Relaxed structures: amorphous SiO2/HfO2 with an oxide layer of 75% Mo and 25% Sm

Each slab has the added oxide between SiO2 below and HfO2 above. Learned potentials melted, quenched and relaxed it. DFT then relaxed only its middle, for up to 12 steps.

A slab (Hf24Mo6O117Si24Sm2), relaxed in r2SCAN:
173
Lattice="10.5 0 0 0 10.5 0 0 0 31" pbc="T T F"
O 9.98 6.447 5.44
O 8.835 9.25 5.46
O 1.002 4.284 5.786
O 8.344 1.584 5.867
Si 9.176 7.733 6.078
O 4.013 0.08 6.241
O 3.7 4.014 6.203
O 8.813 4.104 6.181
O 5.351 8.254 6.234
O 2.123 1.965 6.307
Si 10.143 5.045 6.28
O 7.734 7.048 6.27
Si 8.335 0.041 6.389
O 6.27 3.27 6.452
Si 2.203 3.553 6.612
Si 7.845 2.907 6.702
O 1.362 9.98 6.665
O 6.756 10.362 6.729
O 5.545 5.747 6.822
Si 2.582 0.539 6.894
Si 5.262 9.753 6.858
Si 5.084 4.227 7.02
Si 6.294 7.138 6.951
O 10.095 8.07 7.375
O 9.394 0.018 7.644
Si 0.196 9.522 7.73
O 10.331 5.324 7.882
O 1.98 3.914 8.2
O 7.871 2.614 8.317
O 4.989 9.603 8.445
O 2.798 0.661 8.493
O 6.611 7.559 8.499
O 4.756 4.007 8.589
Si 0.583 4.335 8.929
O 10.26 2.956 9.102
O 0.914 9.46 9.179
Si 5.931 8.696 9.431
Si 8.814 2.477 9.63
Si 2.013 0.026 9.76
O 8.914 0.957 10.107
O 7.073 9.603 10.082
Si 4.644 3.623 10.151
O 0.93 5.049 10.292
O 5.024 8.013 10.617
O 3.092 9.722 10.595
O 1.513 1.248 10.722
O 3.12 3.384 10.665
O 5.521 2.424 10.793
O 5.168 5.079 10.783
O 8.393 3.402 10.945
Si 8.119 10.406 11.031
Si 2.445 2.251 11.605
Si 4.043 8.919 11.569
Si 0.77 5.652 11.767
O 0.256 7.14 11.761
O 9.028 9.428 11.862
O 7.246 0.837 12.064
O 3.624 1.417 12.286
Mo 5.472 1.219 12.425
Si 9.077 3.478 12.424
Mo 5.8 5.456 12.444
O 7.423 6.122 12.422
O 5.075 9.883 12.374
O 10.117 4.734 12.509
O 2.202 5.612 12.548
O 3.065 8.14 12.562
O 9.848 2.056 12.693
O 1.705 2.868 12.915
Sm 9.137 7.672 13.028
O 5.81 3.929 13.126
O 4.583 6.366 13.447
Si 2.959 6.762 13.405
Si 0.53 2.192 13.798
O 8.212 3.631 13.798
O 6.992 8.526 13.835
O 5.612 1.575 14.046
O 1.048 0.746 14.365
O 0.143 8.48 14.717
O 2.485 6.936 14.889
O 10.423 3.037 15.055
Si 8.857 3.515 15.301
Mo 6.637 8.793 15.495
O 6.428 6.531 15.573
Mo 0.753 9.868 15.573
O 7.057 0.054 15.727
O 4.961 8.695 15.912
O 8.749 4.982 16
O 8.097 2.401 16.205
O 8.022 8.24 16.639
O 9.936 10.303 16.605
Sm 3.71 6.735 16.686
O 2.003 9.569 16.776
Si 7.227 1.228 16.898
Mo 7.284 5.853 16.984
O 3.444 4.61 17.056
O 6.545 4.39 17.284
O 2.357 1.731 17.415
O 5.774 1.538 17.491
O 0.562 4.618 17.892
O 7.992 0.454 18.124
Hf 2.385 3.56 18.2
O 6.129 6.789 18.18
Hf 8.824 9.209 18.247
O 8.964 6.496 18.252
O 2.247 7.051 18.268
Hf 1.851 0.381 18.714
Mo 10.298 5.633 19.122
O 0.158 9.4 19.102
Hf 5.46 1.702 19.434
O 0.823 2.019 19.384
O 3.988 3.056 19.502
O 3.681 0.332 19.553
O 7.115 2.709 19.673
O 7.529 8.673 19.699
O 4.171 8.22 19.815
O 2.111 4.809 20.05
O 9.427 4.523 20.082
Hf 2.62 6.8 20.112
Hf 5.989 7.073 20.183
O 0.452 6.95 20.281
O 7.153 5.665 20.762
O 4.375 5.839 20.77
O 5.849 0.273 20.933
O 1.592 0.09 21.024
O 9.405 0.172 21.185
Hf 7.516 3.804 21.218
Hf 0.295 8.975 21.188
Hf 4.043 9.62 21.183
Hf 0.388 1.786 21.26
Hf 3.708 3.979 21.274
Hf 7.616 9.755 21.43
O 2.258 8.197 21.686
O 2.135 2.761 21.838
O 5.56 3.121 21.752
O 5.77 8.367 21.805
O 9.165 2.753 21.85
O 9.034 8.244 21.861
O 0.392 4.183 23.436
O 3.891 4.181 23.44
O 7.395 4.186 23.442
O 0.397 9.432 23.449
O 3.906 9.435 23.447
O 7.402 9.437 23.452
O 0.397 1.658 23.631
O 3.897 1.659 23.637
O 7.397 1.662 23.643
O 0.397 6.911 23.635
O 3.897 6.912 23.635
O 7.397 6.912 23.642
Hf 2.146 2.776 23.921
Hf 5.646 2.777 23.928
Hf 9.148 2.777 23.925
Hf 2.148 8.027 23.93
Hf 5.649 8.029 23.934
Hf 9.149 8.031 23.935
Hf 0.399 0.195 25.027
Hf 3.898 0.193 25.029
Hf 7.399 0.195 25.033
Hf 0.395 5.441 25.02
Hf 3.893 5.441 25.021
Hf 7.396 5.442 25.026
O 2.144 4.152 25.39
O 5.644 4.152 25.395
O 9.146 4.153 25.394
O 2.151 9.403 25.399
O 5.649 9.405 25.404
O 9.149 9.404 25.407
O 2.145 1.345 25.453
O 5.645 1.345 25.457
O 9.152 1.346 25.454
O 2.146 6.591 25.451
O 5.643 6.591 25.457
O 9.148 6.592 25.455

A slab (Hf24Mo6O117Si24Sm2), relaxed in r2SCAN:
173
Lattice="10.5 0 0 0 10.5 0 0 0 30" pbc="T T F"
O 6.786 10.088 5.011
O 1.712 0.873 5.139
O 9.535 0.22 5.216
O 4.285 0.281 5.204
O 4.627 8.132 5.27
O 4.343 5.45 5.518
O 7.779 2.079 5.57
O 3.583 2.873 5.563
O 2.183 6.984 5.585
Si 5.308 9.598 5.621
Si 8.001 0.454 5.749
Si 3.167 1.306 5.772
O 9.868 6.897 5.895
Si 0.483 0.132 5.951
Si 3.774 6.914 5.982
O 8.024 4.979 6.162
O 0.832 9.074 6.224
Si 4.42 4.039 6.346
Si 0.841 7.464 6.373
Si 7.532 3.424 6.494
O 5.934 3.531 6.552
Si 8.569 6.41 6.784
O 7.524 7.674 7.026
O 5.565 9.463 7.218
O 7.997 10.326 7.278
O 0.487 0.898 7.397
O 3.092 1.121 7.377
O 3.866 6.94 7.626
O 8.294 2.97 7.845
Si 7.041 9.083 7.78
O 3.903 4.361 7.86
O 1.005 6.893 7.897
Si 1.804 0.98 8.342
O 9.058 6.115 8.295
Si 3.947 5.738 8.733
Si 10.317 6.847 9.01
O 1.743 10.073 9.226
O 10.081 8.435 9.339
O 1.816 2.198 9.418
O 6.957 8.927 9.353
Si 8.281 2.812 9.455
O 5.397 6.001 9.455
O 8.513 1.263 9.848
O 2.886 5.756 9.915
O 9.312 3.918 10.09
Si 0.666 9.325 10.191
O 0.204 6.144 10.407
O 7.073 3.344 10.477
Si 6.442 9.31 10.83
O 5.241 10.38 10.882
Si 2.162 2.347 11.005
Si 5.883 6.344 10.959
O 10.334 10.399 11.037
Si 8.858 0.505 11.245
Si 8.166 4.405 11.193
O 7.387 5.835 11.155
O 3.135 3.615 11.347
O 1.309 8.301 11.302
Si 3.204 5.209 11.415
O 5.883 7.901 11.445
O 2.921 1.009 11.47
O 7.739 9.893 11.6
O 0.8 2.643 11.812
Si 0.799 6.821 11.769
O 4.679 5.733 11.935
Si 4.239 0.314 12.111
O 2.124 6.006 12.316
O 9.01 1.512 12.5
O 8.813 4.307 12.642
O 10.201 6.646 12.935
O 4.995 1.514 12.952
Si 10.421 2.088 13.051
O 3.947 9.582 13.055
O 0.807 0.983 13.852
Sm 4.168 7.646 14.01
Mo 9.875 5.125 14.1
O 10.298 3.143 14.29
Mo 4.782 2.456 14.53
O 5.851 3.753 14.45
O 3.068 3.074 14.616
O 3.534 5.622 14.92
O 6.347 7.504 14.91
O 1.998 7.926 14.941
O 0.869 5.306 15.001
O 8.687 5.558 15.18
Mo 1.109 1.661 15.614
O 5.225 1.428 15.893
O 2.541 0.744 16.003
Mo 2.739 4.631 16.124
O 10.148 7.815 16.317
O 4.373 8.308 16.257
O 10.356 0.977 16.49
Mo 1.308 7.736 16.534
O 1.442 3.233 16.594
Mo 6.112 7.809 16.637
O 4.066 4.008 16.939
O 6.958 9.283 17.12
O 2.005 6.041 17.273
O 6.5 6.261 17.43
O 1.883 9.19 17.432
Sm 4.235 10.389 17.354
O 5.297 8.371 18.773
O 5.66 0.739 19.023
O 3.024 0.632 19.132
O 0.383 7.609 19.108
O 5.744 4.04 19.195
O 0.482 4.13 19.218
O 8.227 4.064 19.2
O 0.53 0.681 19.265
O 8.171 0.694 19.262
O 2.933 4.139 19.302
O 7.962 7.635 19.315
Hf 7.009 5.709 19.377
O 2.841 7.635 19.38
Hf 6.951 9.477 19.462
Hf 1.609 2.438 19.611
Hf 6.919 2.391 19.615
Hf 1.667 5.885 19.59
Hf 1.582 9.366 19.558
O 5.456 6.07 20.621
Hf 9.581 0.64 20.733
Hf 4.337 0.678 20.75
Hf 4.34 4.196 20.699
Hf 9.594 4.157 20.735
Hf 9.501 7.626 20.689
Hf 4.338 7.784 20.655
O 5.483 2.374 21.036
O 0.208 5.92 21
O 0.167 9.347 20.98
O 5.535 9.487 20.986
O 0.218 2.413 21.054
O 8.187 5.833 21.136
O 2.94 2.362 21.163
O 8.195 2.414 21.198
O 2.977 5.868 21.202
O 8.197 9.419 21.157
O 2.942 9.485 21.157
O 9.35 0.656 22.849
O 9.352 4.157 22.848
O 9.351 7.656 22.849
O 4.101 0.658 22.851
O 4.101 4.161 22.852
O 4.102 7.66 22.851
O 1.573 0.659 23.047
O 6.822 0.657 23.044
O 1.573 4.157 23.047
O 6.823 4.156 23.046
O 1.573 7.659 23.046
O 6.822 7.656 23.044
Hf 2.685 2.408 23.335
Hf 7.935 2.407 23.331
Hf 2.686 5.91 23.335
Hf 7.936 5.907 23.331
Hf 2.687 9.409 23.334
Hf 7.935 9.408 23.332
Hf 0.099 0.656 24.436
Hf 5.349 0.656 24.436
Hf 0.098 4.156 24.435
Hf 5.35 4.157 24.436
Hf 0.098 7.656 24.434
Hf 5.349 7.656 24.435
O 4.052 2.41 24.809
O 9.301 2.41 24.806
O 4.052 5.913 24.811
O 9.302 5.909 24.807
O 4.052 9.41 24.81
O 9.302 9.408 24.807
O 1.244 2.406 24.859
O 6.494 2.407 24.857
O 1.242 5.907 24.857
O 6.494 5.906 24.857
O 1.244 9.407 24.859
O 6.495 9.406 24.855

A slab (Hf24Mo6O117Si24Sm2), relaxed in r2SCAN:
173
Lattice="10.5 0 0 0 10.5 0 0 0 30" pbc="T T F"
O 10.209 9.089 5.112
O 7.659 10.104 5.102
O 9.969 1.146 5.199
O 5.818 1.536 5.217
O 5.078 9.391 5.177
O 4.571 6.675 5.293
O 2.568 8.235 5.312
O 1.618 2.688 5.462
Si 9.177 10.267 5.632
Si 6.171 0 5.678
O 4.926 4.071 5.664
O 2.42 5.132 5.703
Si 4.148 8.184 5.766
Si 1.2 8.951 5.826
O 1.77 10.483 5.838
O 7.561 3.459 5.851
Si 0.911 1.338 5.968
Si 6.017 2.934 6.056
Si 4.015 5.354 6.081
Si 1.333 4.062 6.297
O 10.188 4.301 6.304
Si 8.727 3.839 6.941
O 0.701 8.116 7.13
O 6.209 0.022 7.308
O 9.097 10.41 7.272
O 4.386 8.223 7.389
O 0.667 1.459 7.568
O 5.759 2.565 7.627
O 4.184 5.686 7.69
O 1.819 3.884 7.818
O 8.077 5.046 7.802
O 8.884 2.545 7.914
Si 9.695 1.157 8.158
Si 5.887 1.155 8.418
Si 4.749 7.035 8.449
O 6.361 6.863 8.659
Si 0.97 7.788 8.665
O 1.017 6.185 8.786
O 2.314 8.55 9.039
Si 7.439 5.769 9.107
O 4.457 0.832 9.156
Si 1.57 4.728 9.223
O 7.021 1.007 9.587
O 9.87 0.726 9.684
O 10.395 8.397 9.692
O 8.607 6.591 9.857
O 4.425 7.561 9.927
O 2.933 5.035 10.069
O 6.705 4.784 10.176
O 0.533 4.095 10.316
Si 3.134 8.38 10.385
Si 9.085 7.986 10.523
O 7.984 9.14 10.488
Si 4.346 0.387 10.705
Si 7.161 10.482 10.896
O 1.486 1.672 11.122
O 3.15 9.827 11.069
O 5.617 10.008 11.115
Si 10.455 0.993 11.172
Si 3.169 5.767 11.504
O 2.574 7.374 11.52
O 4.089 1.676 11.625
O 9.588 2.324 11.666
Si 6.253 5.006 11.743
Si 10.474 3.68 11.806
O 4.724 5.587 11.859
O 0.071 10.185 12.049
O 9.514 7.528 12.066
O 7.635 0.638 12.249
O 7.22 6.215 12.306
O 9.553 4.872 12.391
O 6.52 3.713 12.609
O 2.122 5.274 12.56
Mo 2.556 2.017 12.661
Si 8.764 6.235 12.732
O 0.958 3.23 13.076
Sm 1.403 8.892 13.288
O 3.393 3.294 13.501
O 2.365 0.637 13.686
Sm 7.255 2.108 13.809
O 8.818 6.402 14.361
Hf 1.988 4.747 14.456
O 1.625 6.826 14.568
O 3.608 8.533 14.644
O 9.242 2.438 14.989
O 5.271 2.488 15.088
O 0.221 9.185 15.106
O 3.633 5.572 15.324
O 2.488 3.057 15.849
O 0.36 4.949 15.821
Mo 3.163 7.292 15.771
Mo 9.389 5.925 16.036
Mo 4.124 2.645 16.398
O 7.295 1.609 16.56
Mo 9.002 1.864 16.653
O 1.855 0.13 16.815
O 8.261 4.877 16.776
Mo 0.676 9.437 16.825
O 9.641 0.223 16.872
O 1.731 7.875 16.872
O 9.397 7.401 17.003
O 4.161 7.455 17.296
O 4.195 1.172 17.397
O 4.503 3.958 17.535
O 9.755 2.947 17.903
O 0.183 9.037 18.638
O 7.825 9.145 18.936
O 7.367 2.801 18.977
O 10.152 5.841 19.02
O 2.314 5.894 19.032
O 2.214 2.438 19.078
O 7.643 6.05 19.084
Hf 8.729 4.256 19.23
Hf 9.093 7.663 19.198
Hf 3.429 4.166 19.349
Hf 3.662 7.494 19.348
O 2.867 9.44 19.275
Hf 3.632 0.871 19.388
O 4.704 5.618 19.904
O 5.463 0.401 19.969
O 4.577 2.712 20.145
O 5.356 7.992 20.276
O 0.043 0.601 20.489
Hf 1.139 9.442 20.546
Hf 6.789 9.489 20.525
Hf 6.491 2.251 20.582
O 10.22 3.911 20.61
Hf 0.963 5.894 20.579
Hf 0.953 2.313 20.682
Hf 6.452 6.147 20.66
O 10.435 7.747 20.761
O 2.442 7.561 21.045
O 2.509 0.726 21.122
O 2.309 4.223 21.095
O 7.445 4.26 21.062
O 7.798 7.681 21.12
O 7.694 0.713 21.174
O 1.233 2.437 22.754
O 6.484 2.439 22.758
O 1.238 5.94 22.756
O 6.487 5.937 22.757
O 1.236 9.441 22.757
O 6.487 9.44 22.758
O 3.762 2.439 22.956
O 9.012 2.438 22.953
O 3.766 5.937 22.955
O 9.015 5.938 22.951
O 3.765 9.439 22.954
O 9.014 9.438 22.961
Hf 2.651 0.687 23.239
Hf 7.901 0.688 23.243
Hf 2.651 4.188 23.241
Hf 7.901 4.188 23.24
Hf 2.653 7.688 23.24
Hf 7.902 7.687 23.242
Hf 5.237 2.438 24.345
Hf 10.488 2.437 24.341
Hf 5.239 5.936 24.344
Hf 10.488 5.937 24.342
Hf 5.239 9.438 24.343
Hf 10.491 9.437 24.345
O 1.286 0.689 24.714
O 6.535 0.69 24.716
O 1.284 4.187 24.712
O 6.534 4.187 24.714
O 1.286 7.689 24.713
O 6.535 7.686 24.715
O 4.093 0.688 24.767
O 9.345 0.69 24.769
O 4.092 4.188 24.769
O 9.343 4.188 24.765
O 4.095 7.689 24.766
O 9.344 7.685 24.768

A slab (Hf24Mo6O117Si24Sm2), relaxed in r2SCAN:
173
Lattice="10.5 0 0 0 10.5 0 0 0 31" pbc="T T F"
O 7.376 3.233 5.184
O 6.539 0.26 5.592
Si 7.037 1.801 5.969
O 9.09 5.178 6.084
O 6.461 5.6 6.138
Si 7.638 4.477 6.225
O 8.537 1.467 6.497
O 4.227 7.091 6.598
O 10.352 9.984 6.554
O 5.668 2.308 6.709
O 6.605 8.215 6.657
O 0.634 2.072 6.777
O 10.481 7.232 6.812
Si 6.073 9.755 6.809
O 4.453 9.65 6.946
Si 5.798 6.813 6.967
Si 9.944 0.983 7.084
O 2.06 8.692 7.079
O 3.15 3.108 7.174
O 0.946 4.693 7.186
Si 10.15 5.696 7.21
Si 0.469 8.68 7.329
Si 3.575 8.362 7.416
Si 1.544 3.213 7.515
O 7.687 3.846 7.723
Si 4.573 2.698 7.835
O 6.627 10.364 8.225
O 5.784 6.479 8.574
O 9.738 0.863 8.684
O 5.279 3.87 8.75
O 9.519 5.755 8.703
O 4.537 1.378 8.791
O 0.088 8.867 8.911
O 3.736 7.984 9.005
O 1.504 2.949 9.103
Si 6.876 3.673 9.107
Si 5.978 0.838 9.356
O 6.992 2.112 9.533
Si 4.664 6.853 9.69
Si 0.022 10.288 9.663
O 1.485 0.451 9.919
O 3.652 5.649 10.124
Si 9.956 6.042 10.238
O 1.065 6.189 10.241
O 7.213 4.663 10.341
Si 1.448 1.998 10.411
O 6.022 0.077 10.775
O 9.231 7.362 10.812
Si 2.385 5.933 11.11
O 5.221 7.5 11.069
O 9.903 9.903 11.089
O 0.043 2.168 11.232
O 9.545 4.842 11.229
O 2.641 2.278 11.456
Si 9.301 8.585 11.858
O 8.18 1.156 11.951
O 2.724 7.277 11.969
Si 7.085 10.477 11.991
Mo 7.861 4.5 12.131
O 7.747 9.021 12.136
O 2.189 4.729 12.153
Si 9.517 1.905 12.443
Si 4.261 7.622 12.395
O 6.599 3.366 12.513
Si 2.734 3.318 12.71
O 4.199 9.124 13.008
O 9.035 3.32 13.088
O 7.53 5.884 13.17
O 10.103 8.305 13.203
O 6.26 0.225 13.367
O 4.101 3.27 13.464
O 4.801 6.581 13.477
O 10.198 1.084 13.691
O 1.612 2.915 13.869
Si 5.101 9.812 14.181
Sm 5.708 2.269 14.458
Hf 6.297 6.686 14.787
O 4.413 0.49 14.985
Sm 0.76 8.632 14.996
O 5.873 8.635 14.98
Mo 0.719 1.875 15.075
O 5.892 4.619 15.278
O 1.047 0.281 15.793
O 7.827 1.338 15.82
O 2.763 7.862 15.764
O 7.99 6.721 15.854
O 10.118 2.769 15.971
O 2.191 2.755 16.576
O 5.188 6.576 16.695
O 10.346 7.645 16.694
O 8.307 9.161 16.705
O 5.531 2.626 16.864
Mo 5.507 4.336 17.025
Si 8.779 7.538 16.972
Mo 8.195 0.38 17.203
Mo 3.811 7.711 17.167
O 4.295 9.258 17.634
O 3.854 4.501 17.88
O 6.909 4.774 17.972
O 9.641 0.814 18.138
Mo 2.512 2.938 18.271
O 6.871 0.57 18.366
O 8.26 7.176 18.475
O 2.921 6.989 18.571
O 3.704 1.724 18.733
O 1.11 2.142 18.989
Hf 7.26 5.976 19.671
O 2.299 4.301 19.799
O 5.416 7.059 19.875
O 5.407 4.6 20.124
Hf 3.767 5.849 20.074
O 8.945 9.719 20.13
Hf 10.468 0.714 20.196
O 8.735 4.787 20.154
O 5.375 9.727 20.172
O 1.903 10.227 20.218
Hf 7.174 0.366 20.388
Hf 3.849 0.579 20.501
O 8.58 1.778 20.657
O 5.723 1.668 20.878
O 0.277 7.535 21.328
O 7.398 7.282 21.385
O 3.432 7.406 21.399
O 0.359 2.218 21.464
Hf 5.442 8.303 21.523
O 3.38 2.19 21.584
Hf 9.031 3.552 21.591
Hf 1.829 8.703 21.649
Hf 5.279 3.421 21.683
Hf 1.83 3.548 21.666
Hf 9.059 8.436 21.669
O 3.626 4.745 22.075
O 7.137 9.771 22.121
O 3.698 9.85 22.147
O 0.108 9.989 22.115
O 7.123 4.197 22.181
O 0.192 4.657 22.182
O 1.903 3.424 23.778
O 5.397 3.425 23.777
O 8.9 3.43 23.772
O 1.897 8.676 23.775
O 5.406 8.677 23.773
O 8.896 8.678 23.775
O 1.899 0.701 23.975
O 5.402 0.701 23.968
O 8.9 0.706 23.959
O 1.902 5.95 23.97
O 5.4 5.952 23.966
O 8.899 5.953 23.968
Hf 0.15 4.839 24.258
Hf 3.651 4.836 24.262
Hf 7.149 4.837 24.258
Hf 0.147 10.088 24.259
Hf 3.649 10.088 24.258
Hf 7.152 10.085 24.257
Hf 1.9 2.174 25.362
Hf 5.402 2.17 25.36
Hf 8.9 2.172 25.354
Hf 1.9 7.422 25.358
Hf 5.401 7.422 25.358
Hf 8.899 7.422 25.359
O 0.148 3.466 25.729
O 3.649 3.464 25.736
O 7.148 3.463 25.728
O 0.145 8.715 25.73
O 3.65 8.715 25.727
O 7.149 8.714 25.733
O 0.145 1.024 25.785
O 3.652 1.023 25.785
O 7.154 1.021 25.782
O 0.15 6.274 25.784
O 3.652 6.274 25.786
O 7.148 6.271 25.785

A slab (Hf24Mo6O117Si24Sm2), relaxed in r2SCAN:
173
Lattice="10.5 0 0 0 10.5 0 0 0 31" pbc="T T F"
O 6.931 1.698 5.449
O 6.355 4.455 5.678
O 7.755 9.486 5.673
O 8.863 3.273 5.798
O 6.727 7.056 5.948
O 9.401 7.14 6.036
Si 7.271 3.165 6.093
Si 6.895 0.259 6.25
O 0.881 2.665 6.286
Si 8.002 7.991 6.335
O 5.298 10.439 6.253
O 4.234 6.1 6.363
Si 5.842 5.8 6.494
O 1.516 6.285 6.502
O 3.029 1.208 6.871
Si 10.006 3.238 6.935
O 3.01 3.944 6.893
Si 10.464 6.344 7.042
Si 2.876 5.554 7.087
Si 2.219 2.569 7.205
O 10.113 4.796 7.381
Si 4.367 0.51 7.456
O 7.133 3.147 7.706
O 7.339 0.576 7.809
O 8.03 8.326 7.919
O 6.109 5.636 8.081
O 9.803 2.257 8.254
O 5.075 1.674 8.359
O 4.183 9.731 8.418
O 10.271 7.116 8.466
Si 6.678 1.872 8.576
O 2.779 5.827 8.686
O 1.797 2.549 8.785
Si 8.895 7.682 9.124
O 5.679 7.866 9.435
Si 0.397 2.822 9.485
Si 6.323 6.391 9.491
O 7.924 6.473 9.696
Si 4.614 9.012 9.781
O 0.614 4.414 9.907
Si 1.903 5.447 10.037
O 7.07 2.086 10.116
O 9.152 8.551 10.405
O 3.366 8.372 10.548
O 1.077 9.708 10.622
O 5.576 5.629 10.714
O 1.359 6.836 10.686
O 0.422 1.919 10.804
O 5.287 10.111 10.758
O 3.037 4.707 10.964
Si 1.866 8.333 11.126
Si 0.32 0.448 11.443
O 9.202 0.257 11.522
Si 4.551 4.696 11.52
Si 6.653 2.446 11.644
O 5.223 3.236 11.61
Si 8.793 9.222 11.822
O 7.242 9.092 12.206
Si 5.971 10.1 12.217
O 7.831 3.313 12.333
O 6.426 1.111 12.524
O 1.825 8.371 12.741
O 0.849 0.283 12.964
O 9.743 8.658 12.996
O 4.318 5.209 13.103
O 4.971 9.536 13.353
Si 0.699 9.243 13.567
Si 8.225 3.916 13.794
O 7.915 5.499 13.817
O 9.778 3.667 14.229
O 3.792 2.801 14.359
Mo 3.484 4.418 14.55
O 1.699 4.572 14.648
O 6.397 7.297 14.742
O 7.299 3.145 14.897
Mo 5.041 8.424 14.874
O 3.53 7.552 15.118
O 0.813 9.157 15.117
O 10.076 6.047 15.226
Mo 8.306 6.678 15.335
Si 0.128 4.505 15.361
O 8.65 8.375 15.714
O 4.162 4.882 16.186
O 2.78 0.402 16.322
O 5.222 9.362 16.256
O 5.54 1.514 16.356
Mo 7.092 2.136 16.466
O 8.26 0.777 16.684
O 7.787 5.902 16.714
O 0.18 3.967 16.828
Sm 2.085 8.705 16.803
O 1.781 6.262 16.897
Hf 8.845 9.508 17.541
Mo 3.234 5.776 17.64
O 0.776 1.451 17.79
Mo 2.499 1.165 17.876
O 3.536 2.629 17.947
O 7.167 3.137 17.878
O 3.899 7.346 17.998
O 0.165 8.668 17.967
O 7.349 8.54 18.092
O 2.735 10.04 18.822
Sm 0.062 3.409 19.133
O 2.682 4.896 19.066
O 8.989 9.851 19.606
O 8.743 4.633 19.667
O 8.876 2.025 19.775
O 5.507 4.533 19.768
O 5.522 1.996 19.923
O 2.103 2.152 19.9
O 2.005 7.539 19.89
O 5.526 9.766 19.865
O 5.509 7.281 19.98
O 9.003 7.3 19.965
Hf 0.135 8.451 20.037
Hf 3.923 3.242 20.108
Hf 7.24 3.342 20.126
Hf 7.208 8.535 20.133
Hf 3.892 8.582 20.146
O 0.467 4.891 20.95
O 0.469 10.069 21.155
Hf 9.05 0.761 21.296
Hf 9.022 5.819 21.316
Hf 5.559 0.631 21.389
Hf 5.529 5.87 21.392
Hf 2.002 6.063 21.41
Hf 1.967 0.893 21.471
O 3.629 4.794 21.464
O 3.599 10.076 21.458
O 7.354 10.036 21.563
O 7.242 4.723 21.665
O 7.288 2.041 21.819
O 7.263 7.241 21.83
O 3.771 7.35 21.838
O 0.225 1.988 21.889
O 3.807 2.092 21.852
O 0.268 7.298 21.854
O 2.016 0.892 23.508
O 5.518 0.893 23.507
O 9.014 0.887 23.505
O 2.01 6.141 23.506
O 5.516 6.144 23.503
O 9.019 6.136 23.503
O 2.016 3.418 23.696
O 5.515 3.419 23.694
O 9.015 3.413 23.7
O 2.016 8.668 23.697
O 5.515 8.669 23.695
O 9.017 8.664 23.696
Hf 0.266 2.299 23.988
Hf 3.765 2.302 23.989
Hf 7.264 2.3 23.99
Hf 0.265 7.547 23.989
Hf 3.764 7.553 23.986
Hf 7.265 7.551 23.984
Hf 2.015 4.885 25.087
Hf 5.516 4.886 25.085
Hf 9.016 4.884 25.088
Hf 2.016 10.134 25.089
Hf 5.517 10.136 25.088
Hf 9.016 10.133 25.088
O 0.264 0.924 25.46
O 3.766 0.927 25.459
O 7.266 0.926 25.464
O 0.267 3.734 25.514
O 3.766 3.736 25.514
O 7.263 3.737 25.514
O 0.263 6.175 25.464
O 3.764 6.177 25.456
O 7.265 6.178 25.456
O 0.266 8.984 25.516
O 3.767 8.985 25.515
O 7.265 8.985 25.511
